Relaxed crystal structures

CrMoO4 (Pm), relaxed in r2SCAN+U:
{"group": "Pm", "cell": {"a": 14.046, "b": 3.079, "c": 4.67, "beta": 90.39}, "sites": [["Cr", "1a", 0, 0, 0], ["Cr", "1a", 0.342, 0, 0.5618], ["Cr", "1a", 0.659, 0, 0.5534], ["Mo", "1b", 0.1863, 0.5, 0.0672], ["Mo", "1b", 0.5014, 0.5, 0.057], ["Mo", "1b", 0.8451, 0.5, 0.4914], ["O", "1a", 0.1153, 0, 0.2435], ["O", "1b", 0.0692, 0.5, 0.8361], ["O", "1b", 0.2759, 0.5, 0.3627], ["O", "1a", 0.241, 0, 0.8513], ["O", "1a", 0.4354, 0, 0.2472], ["O", "1b", 0.4037, 0.5, 0.7551], ["O", "1b", 0.595, 0.5, 0.3451], ["O", "1a", 0.5619, 0, 0.8549], ["O", "1a", 0.774, 0, 0.3124], ["O", "1b", 0.7282, 0.5, 0.7183], ["O", "1b", 0.9364, 0.5, 0.205], ["O", "1a", 0.8993, 0, 0.7112]]}

Mn2CrWO6 (P1), relaxed in r2SCAN+U:
{"group": "P1", "cell": {"a": 5.206, "b": 5.255, "c": 5.455, "alpha": 91.09, "beta": 118.07, "gamma": 119.27}, "sites": [["Mn", "1a", 0, 0, 0], ["Mn", "1a", 0.002, 0.4981, 0.5114], ["Cr", "1a", 0.5608, 0.2852, 0.8481], ["W", "1a", 0.5573, 0.7834, 0.3451], ["O", "1a", 0.0618, 0.1502, 0.6233], ["O", "1a", 0.0619, 0.4167, 0.1209], ["O", "1a", 0.4634, 0.92, 0.6127], ["O", "1a", 0.4743, 0.063, 0.128], ["O", "1a", 0.6772, 0.6535, 0.1139], ["O", "1a", 0.7045, 0.5615, 0.6284]]}

MnCrO4 (P1), relaxed in r2SCAN+U:
{"group": "P1", "cell": {"a": 5.68, "b": 4.348, "c": 7.122, "alpha": 90.77, "beta": 101.53, "gamma": 89.97}, "sites": [["Mn", "1a", 0.4125, 0.01, 0.661], ["Mn", "1a", 0.9128, 0.0126, 0.6615], ["Mn", "1a", 0.254, 0.0063, 0.0231], ["Cr", "1a", 0.5803, 0.5003, 0.3369], ["Cr", "1a", 0.0845, 0.5014, 0.3383], ["Cr", "1a", 0.7406, 0.527, 0.9715], ["O", "1a", 0.195, 0.2185, 0.7874], ["O", "1a", 0.1329, 0.7904, 0.5505], ["O", "1a", 0.4652, 0.7725, 0.8874], ["O", "1a", 0.9735, 0.7742, 0.8873], ["O", "1a", 0.6905, 0.2449, 0.7741], ["O", "1a", 0.6384, 0.7895, 0.5544], ["O", "1a", 0.8005, 0.7071, 0.2118], ["O", "1a", 0.8617, 0.2943, 0.454], ["O", "1a", 0.524, 0.272, 0.1154], ["O", "1a", 0.0303, 0.2734, 0.1154], ["O", "1a", 0.3087, 0.7471, 0.2385], ["O", "1a", 0.3595, 0.2786, 0.4519]]}

MnCrWO6 (C2), relaxed in r2SCAN+U:
{"group": "C2", "cell": {"a": 5.086, "b": 8.47, "c": 4.364, "beta": 91.9}, "sites": [["Mn", "2a", 0, 0, 0], ["Cr", "2b", 0, 0.6687, 0.5], ["W", "2a", 0, 0.3405, 0], ["O", "4c", 0.1429, 0.4969, 0.2556], ["O", "4c", 0.1621, 0.1703, 0.2386], ["O", "4c", 0.1789, 0.8346, 0.2328]]}

Cr2WO6 (P312), relaxed in r2SCAN+U:
{"group": "P312", "cell": {"a": 4.942, "c": 4.369}, "sites": [["Cr", "1a", 0, 0, 0], ["Cr", "1d", "1/3", "2/3", 0.5], ["W", "1f", "2/3", "1/3", 0.5], ["O", "6l", 0.3422, 0.0096, 0.2585]]}

Cr2MoO6 (P21212), relaxed in r2SCAN+U:
{"group": "P2_12_12", "cell": {"a": 4.419, "b": 4.901, "c": 8.499}, "sites": [["Cr", "2a", 0, 0, 0.0972], ["Cr", "2b", 0, 0.5, 0.5691], ["Mo", "2a", 0, 0, 0.754], ["O", "4c", 0.2334, 0.1634, 0.9168], ["O", "4c", 0.2389, 0.1651, 0.5905], ["O", "4c", 0.2395, 0.6753, 0.7419]]}

CrMoO4 (Pnc2), relaxed in r2SCAN+U:
{"group": "Pnc2", "cell": {"a": 4.893, "b": 4.584, "c": 5.625}, "sites": [["Mo", "2a", 0, 0, 0.183], ["Cr", "2b", 0.5, 0, 0.859], ["O", "4c", 0.167, 0.267, 0.4], ["O", "4c", 0.3215, 0.7274, 0.6208]]}

CrMoO4 (P1), relaxed in r2SCAN+U:
{"group": "P1", "cell": {"a": 5.498, "b": 4.552, "c": 7.617, "alpha": 89.71, "beta": 87.41, "gamma": 89.65}, "sites": [["Mo", "1a", 0.0083, 0.002, 0.0217], ["Mo", "1a", 0.5058, 0.5096, 0.0145], ["Mo", "1a", 0.8424, 0.5047, 0.6631], ["Cr", "1a", 0.6675, 0.0037, 0.3501], ["Cr", "1a", 0.3375, 0.0114, 0.6717], ["Cr", "1a", 0.1823, 0.5025, 0.3494], ["O", "1a", 0.2066, 0.3089, 0.1145], ["O", "1a", 0.8817, 0.3065, 0.4441], ["O", "1a", 0.5436, 0.3074, 0.7806], ["O", "1a", 0.8105, 0.7024, 0.9124], ["O", "1a", 0.4699, 0.6989, 0.2439], ["O", "1a", 0.1371, 0.6994, 0.5738], ["O", "1a", 0.969, 0.8082, 0.2466], ["O", "1a", 0.6352, 0.8046, 0.5827], ["O", "1a", 0.3084, 0.8089, 0.9086], ["O", "1a", 0.7043, 0.1998, 0.1171], ["O", "1a", 0.3795, 0.2003, 0.4473], ["O", "1a", 0.039, 0.2051, 0.7805]]}

CrMoO4 (Cm), relaxed in r2SCAN+U:
{"group": "Cm", "cell": {"a": 8.909, "b": 6.407, "c": 7.158, "beta": 111.01}, "sites": [["Mo", "2a", 0.0093, 0, 0.0213], ["Mo", "2a", 0.3465, 0, 0.8453], ["Mo", "2a", 0.9965, 0, 0.5066], ["Cr", "2a", 0.668, 0, 0.6697], ["Cr", "2a", 0.3388, 0, 0.3448], ["Cr", "2a", 0.666, 0, 0.1763], ["O", "4b", 0.83, 0.1993, 0.8391], ["O", "4b", 0.5052, 0.2022, 0.5079], ["O", "4b", 0.1701, 0.1925, 0.1777], ["O", "2a", 0.0959, 0, 0.8064], ["O", "2a", 0.237, 0, 0.5474], ["O", "2a", 0.7703, 0, 0.4695], ["O", "2a", 0.8953, 0, 0.2022], ["O", "2a", 0.4393, 0, 0.1384], ["O", "2a", 0.5679, 0, 0.8781]]}
